Relaxed structures from a DFT study of HNMe2 adsorbed on hydroxylated bixbyite In2O3(111), with 3.4 bridging OH per nm²

They can include metastable forms and reference structures, such as a clean host or a free molecule. Learned potentials proposed many of the starting structures, and made any amorphous part.

A slab (C2H19In48NO78), relaxed in r2SCAN+rVV10 with the first 49 atoms held:
148
Lattice="14.3236 0 0 -7.1618 12.4046 0 0 0 32" pbc="T T F"
H 4.276 0.312 5.001
H 11.913 3.546 5
H 5.291 8.563 5
H 0.086 6.326 5.257
H -1.729 9.163 5.256
H 1.632 9.319 5.257
O 4.125 0.157 5.938
O 12.12 3.493 5.937
O 5.232 8.755 5.94
O -0.043 6.332 6.211
O 1.694 9.202 6.211
O -1.659 9.272 6.21
O 3.449 5.996 6.622
O -3.696 6.417 6.621
O 0.241 12.394 6.621
O 8.838 3.029 6.812
O 5.363 3.233 6.812
O 7.277 6.14 6.812
O 10.528 0.131 6.859
O 2.008 3.218 6.858
O 8.942 9.053 6.859
In -1.904 5.331 7.169
In 3.492 8.091 7.17
In -1.595 11.385 7.169
In 3.666 1.933 7.328
In 7.031 1.986 7.265
In 10.812 2.209 7.328
In 9.084 5.096 7.264
In 5.364 5.319 7.264
In 7 8.26 7.328
In -0.003 8.269 7.389
In 1.7 5.216 7.525
In -3.497 8.32 7.525
In 1.79 11.269 7.525
In 0.347 2.245 7.673
In -5.394 10.978 7.673
In 5.04 11.583 7.672
O 1.87 0.644 7.817
O 12.826 1.298 7.816
O 6.782 10.46 7.818
O -0.257 4.351 8.133
O 3.517 10.007 8.134
O -3.268 10.448 8.133
O 5.279 0.783 8.196
O 11.002 4.181 8.196
O 5.197 7.437 8.195
O -1.653 7.294 8.305
O 1.667 7.327 8.305
O -0.021 10.185 8.306
O 7.314 2.238 9.329
O 5.454 4.935 9.321
O 8.709 5.203 9.323
O 10.552 1.841 9.524
O 3.481 2.339 9.524
O 7.448 8.217 9.522
O 1.932 4.88 9.695
O -3.906 8.283 9.689
O 1.96 11.646 9.688
O -5.561 11.139 9.849
O 5.264 11.647 9.848
O 0.295 2.032 9.854
In 2.055 0.874 10.166
In 5.415 1.275 10.205
In 12.542 1.346 10.16
In 10.501 4.045 10.203
In 5.57 7.07 10.198
In 6.887 10.184 10.169
In -0.006 4.158 10.342
In -3.582 10.329 10.312
In 3.576 10.337 10.308
In 7.16 4.127 10.364
In 3.818 4.215 10.449
In 8.901 6.984 10.448
In 8.761 1.195 10.461
In 1.774 6.917 10.466
In -2.058 7.383 10.463
In 0.267 10.484 10.45
O -0.307 6.253 10.823
O 1.893 9.028 10.755
O -1.605 9.526 10.774
O -1.931 3.379 10.935
O 5.194 9.036 10.95
O -3.268 12.381 10.95
O 6.872 0.039 11.133
O 10.816 5.936 11.107
O 3.781 6.413 11.107
O 5.599 3.034 11.372
O 8.889 3.325 11.378
O 6.988 6.024 11.373
O 12.643 0.938 12.31
O 1.649 0.978 12.312
O 7.182 10.482 12.316
O 9.127 0.839 12.462
O 0.254 3.968 12.549
O 3.322 4.063 12.453
O 9.001 7.487 12.451
O -3.885 10.197 12.495
O 3.606 10.658 12.488
O 1.547 6.954 12.742
O -1.904 7.631 12.827
O 0.373 10.191 12.806
In 2.118 9.071 12.924
In -1.769 9.691 12.945
In -1.717 3.042 13.092
In -0.366 6.077 13.073
In 5.362 9.412 13.111
In -3.676 12.339 13.111
In 14.319 -0.001 13.21
In 3.522 6.052 13.282
In 10.61 6.335 13.301
In 0.168 12.399 13.323
In 5.237 3.15 13.438
In 7.265 6.285 13.443
In 10.826 0.164 13.466
In 1.889 2.925 13.453
In 8.96 2.946 13.451
In 8.748 9.292 13.465
O -2.112 5.013 13.687
O 3.791 8.139 13.786
O -1.784 11.609 13.778
O 7.05 2.109 13.895
O 8.922 5.042 13.899
O 5.458 5.222 13.897
O 3.674 1.836 14.047
O 6.906 8.295 14.05
O 10.879 2.243 14.058
O 0.036 1.92 14.415
O -5.5 11.405 14.404
O 5.46 11.453 14.403
O -4.161 8.098 14.736
O 1.918 11.889 14.712
O 2.294 4.719 14.821
H 1.706 7.775 15.266
H 0.095 8.551 15.299
H -0.092 1.901 15.369
N 0.086 6.435 15.352
H 5.521 11.326 15.355
H -5.42 11.52 15.357
H 2.88 4.466 15.543
H 0.813 5.713 15.451
H -4.465 7.865 15.619
H 1.85 12.156 15.633
C 0.701 7.725 15.687
H -1.477 5.182 15.988
H -1.835 6.903 16.051
C -1.058 6.155 16.229
H 0.784 7.852 16.772
H -0.763 6.199 17.284

A slab (C2H19In48NO78), relaxed in r2SCAN+rVV10 with the first 49 atoms held:
148
Lattice="14.3236 0 0 -7.1618 12.4046 0 0 0 32" pbc="T T F"
H 4.276 0.312 5.001
H 11.913 3.546 5
H 5.291 8.563 5
H 0.086 6.326 5.257
H -1.729 9.163 5.256
H 1.632 9.319 5.257
O 4.125 0.157 5.938
O 12.12 3.493 5.937
O 5.232 8.755 5.94
O -0.043 6.332 6.211
O 1.694 9.202 6.211
O -1.659 9.272 6.21
O 3.449 5.996 6.622
O -3.696 6.417 6.621
O 0.241 12.394 6.621
O 8.838 3.029 6.812
O 5.363 3.233 6.812
O 7.277 6.14 6.812
O 10.528 0.131 6.859
O 2.008 3.218 6.858
O 8.942 9.053 6.859
In -1.904 5.331 7.169
In 3.492 8.091 7.17
In -1.595 11.385 7.169
In 3.666 1.933 7.328
In 7.031 1.986 7.265
In 10.812 2.209 7.328
In 9.084 5.096 7.264
In 5.364 5.319 7.264
In 7 8.26 7.328
In -0.003 8.269 7.389
In 1.7 5.216 7.525
In -3.497 8.32 7.525
In 1.79 11.269 7.525
In 0.347 2.245 7.673
In -5.394 10.978 7.673
In 5.04 11.583 7.672
O 1.87 0.644 7.817
O 12.826 1.298 7.816
O 6.782 10.46 7.818
O -0.257 4.351 8.133
O 3.517 10.007 8.134
O -3.268 10.448 8.133
O 5.279 0.783 8.196
O 11.002 4.181 8.196
O 5.197 7.437 8.195
O -1.653 7.294 8.305
O 1.667 7.327 8.305
O -0.021 10.185 8.306
O 7.316 2.237 9.329
O 5.453 4.936 9.321
O 8.708 5.202 9.322
O 10.553 1.84 9.525
O 3.481 2.338 9.521
O 7.447 8.218 9.521
O 1.931 4.88 9.694
O -3.905 8.282 9.69
O 1.962 11.645 9.689
O -5.561 11.141 9.849
O 5.265 11.647 9.848
O 0.294 2.032 9.855
In 2.055 0.875 10.168
In 5.417 1.274 10.205
In 12.542 1.346 10.163
In 10.499 4.041 10.201
In 5.565 7.07 10.2
In 6.887 10.184 10.17
In -0.007 4.157 10.34
In -3.583 10.331 10.31
In 3.578 10.335 10.31
In 7.16 4.127 10.364
In 3.817 4.214 10.445
In 8.899 6.984 10.444
In 0.272 10.483 10.45
In 8.761 1.194 10.462
In 1.773 6.917 10.467
In -2.057 7.384 10.464
O -0.304 6.253 10.823
O 1.895 9.027 10.761
O -1.603 9.533 10.766
O -1.932 3.38 10.941
O 5.196 9.036 10.951
O -3.267 12.381 10.951
O 6.874 0.036 11.134
O 10.816 5.931 11.103
O 3.775 6.414 11.113
O 5.604 3.031 11.372
O 8.889 3.324 11.379
O 6.987 6.026 11.371
O 12.643 0.938 12.313
O 1.649 0.98 12.314
O 7.184 10.48 12.317
O 3.325 4.053 12.442
O 9 7.486 12.449
O 9.128 0.837 12.463
O 0.251 3.97 12.548
O -3.885 10.197 12.493
O 3.608 10.657 12.491
O 1.537 6.959 12.761
O -1.911 7.632 12.805
O 0.376 10.186 12.815
In 2.126 9.067 12.933
In -1.769 9.694 12.932
In -1.717 3.044 13.099
In -0.354 6.065 13.07
In 5.368 9.41 13.114
In -3.677 12.341 13.112
In 14.321 -0.001 13.211
In 3.512 6.044 13.295
In 10.606 6.324 13.286
In 0.169 12.397 13.325
In 5.235 3.15 13.438
In 7.261 6.283 13.442
In 10.828 0.163 13.467
In 1.892 2.934 13.46
In 8.957 2.943 13.451
In 8.755 9.289 13.465
O -2.108 5.019 13.71
O 3.8 8.134 13.784
O -1.784 11.607 13.776
O 7.049 2.105 13.896
O 8.921 5.039 13.895
O 5.461 5.219 13.894
O 3.674 1.834 14.051
O 10.878 2.243 14.06
O 6.917 8.295 14.055
O 0.036 1.923 14.415
O -5.497 11.4 14.405
O 5.463 11.454 14.405
O -4.128 8.084 14.739
O 1.92 11.888 14.717
O 2.292 4.752 14.766
H 0.439 8.68 15.115
N -0.407 6.765 15.329
H -1.333 7.187 15.282
H -0.095 1.907 15.369
H 5.525 11.327 15.357
H -5.417 11.516 15.358
H 2.811 4.543 15.55
H 1.572 7.398 15.614
H -4.471 7.829 15.602
H 1.855 12.178 15.632
C 0.56 7.788 15.738
H -1.252 4.968 15.973
H 0.499 5.132 16.259
C -0.46 5.648 16.286
H 0.418 8.084 16.783
H -0.659 6.007 17.302

A slab (C2H19In48NO78), relaxed in r2SCAN+rVV10 with the first 49 atoms held:
148
Lattice="14.3236 0 0 -7.1618 12.4046 0 0 0 32" pbc="T T F"
H 4.276 0.312 5.001
H 11.913 3.546 5
H 5.291 8.563 5
H 0.086 6.326 5.257
H -1.729 9.163 5.256
H 1.632 9.319 5.257
O 4.125 0.157 5.938
O 12.12 3.493 5.937
O 5.232 8.755 5.94
O -0.043 6.332 6.211
O 1.694 9.202 6.211
O -1.659 9.272 6.21
O 3.449 5.996 6.622
O -3.696 6.417 6.621
O 0.241 12.394 6.621
O 8.838 3.029 6.812
O 5.363 3.233 6.812
O 7.277 6.14 6.812
O 10.528 0.131 6.859
O 2.008 3.218 6.858
O 8.942 9.053 6.859
In -1.904 5.331 7.169
In 3.492 8.091 7.17
In -1.595 11.385 7.169
In 3.666 1.933 7.328
In 7.031 1.986 7.265
In 10.812 2.209 7.328
In 9.084 5.096 7.264
In 5.364 5.319 7.264
In 7 8.26 7.328
In -0.003 8.269 7.389
In 1.7 5.216 7.525
In -3.497 8.32 7.525
In 1.79 11.269 7.525
In 0.347 2.245 7.673
In -5.394 10.978 7.673
In 5.04 11.583 7.672
O 1.87 0.644 7.817
O 12.826 1.298 7.816
O 6.782 10.46 7.818
O -0.257 4.351 8.133
O 3.517 10.007 8.134
O -3.268 10.448 8.133
O 5.279 0.783 8.196
O 11.002 4.181 8.196
O 5.197 7.437 8.195
O -1.653 7.294 8.305
O 1.667 7.327 8.305
O -0.021 10.185 8.306
O 7.311 2.257 9.323
O 5.441 4.948 9.329
O 8.706 5.211 9.321
O 10.551 1.842 9.523
O 3.477 2.343 9.524
O 7.444 8.217 9.524
O 1.941 4.881 9.688
O -3.905 8.288 9.695
O 1.961 11.643 9.689
O 0.289 2.018 9.848
O 5.263 11.647 9.849
O -5.552 11.129 9.854
In 2.054 0.867 10.16
In 5.412 1.285 10.203
In 12.535 1.345 10.169
In 10.496 4.042 10.198
In 5.556 7.074 10.204
In 6.888 10.185 10.166
In -0.001 4.136 10.307
In -3.561 10.327 10.342
In 3.572 10.339 10.313
In 8.756 1.2 10.448
In 7.153 4.137 10.364
In 1.781 6.928 10.45
In 8.9 6.988 10.449
In 3.813 4.216 10.461
In -2.061 7.407 10.466
In 0.259 10.492 10.463
O -0.292 6.248 10.755
O 1.888 9.028 10.774
O -1.595 9.54 10.824
O -1.936 3.385 10.949
O -3.273 12.384 10.936
O 5.191 9.041 10.95
O 6.891 0.066 11.108
O 10.822 5.92 11.107
O 3.757 6.431 11.133
O 5.594 3.04 11.379
O 8.882 3.338 11.374
O 6.987 6.035 11.372
O 12.645 0.941 12.316
O 1.649 0.984 12.31
O 7.181 10.484 12.312
O 9.143 0.862 12.451
O 0.262 3.949 12.488
O 3.321 4.078 12.462
O 9.017 7.494 12.454
O -3.854 10.197 12.548
O 3.608 10.667 12.496
O -1.915 7.584 12.741
O 1.474 6.983 12.807
O 0.396 10.235 12.828
In -0.367 6.03 12.924
In 2.112 9.088 12.946
In -1.695 3.051 13.111
In 5.359 9.416 13.111
In -1.719 9.678 13.073
In -3.672 12.367 13.092
In -0.002 0.002 13.21
In 7.34 0.045 13.301
In 3.488 6.056 13.323
In 10.639 6.326 13.281
In 8.969 2.968 13.444
In 7.268 6.291 13.439
In 10.832 0.18 13.465
In 1.888 2.943 13.466
In 5.231 3.169 13.451
In 8.748 9.303 13.454
O -1.768 11.722 13.69
O -2.013 5.049 13.785
O 3.782 8.142 13.778
O 7.064 2.153 13.899
O 8.952 5.064 13.897
O 5.46 5.241 13.895
O 10.889 2.273 14.049
O 6.912 8.302 14.048
O 3.662 1.858 14.058
O 0.024 1.946 14.403
O -5.52 11.411 14.414
O 5.462 11.463 14.405
O 2.17 4.795 14.712
O 1.929 11.956 14.738
O -4.22 8.061 14.82
H -1.342 7.026 15.258
H 0.17 7.979 15.291
H -0.116 1.957 15.355
N -1.616 9.11 15.354
H 5.522 11.336 15.357
H -5.471 11.532 15.368
H 9.595 7.682 15.545
H -2.611 8.88 15.471
H 2.436 4.717 15.632
H 1.88 12.341 15.618
C -0.849 7.902 15.682
H -0.178 10.483 16.018
H -1.824 11.105 15.983
C -1.222 10.231 16.218
H -0.782 7.759 16.766
H -1.322 9.963 17.276
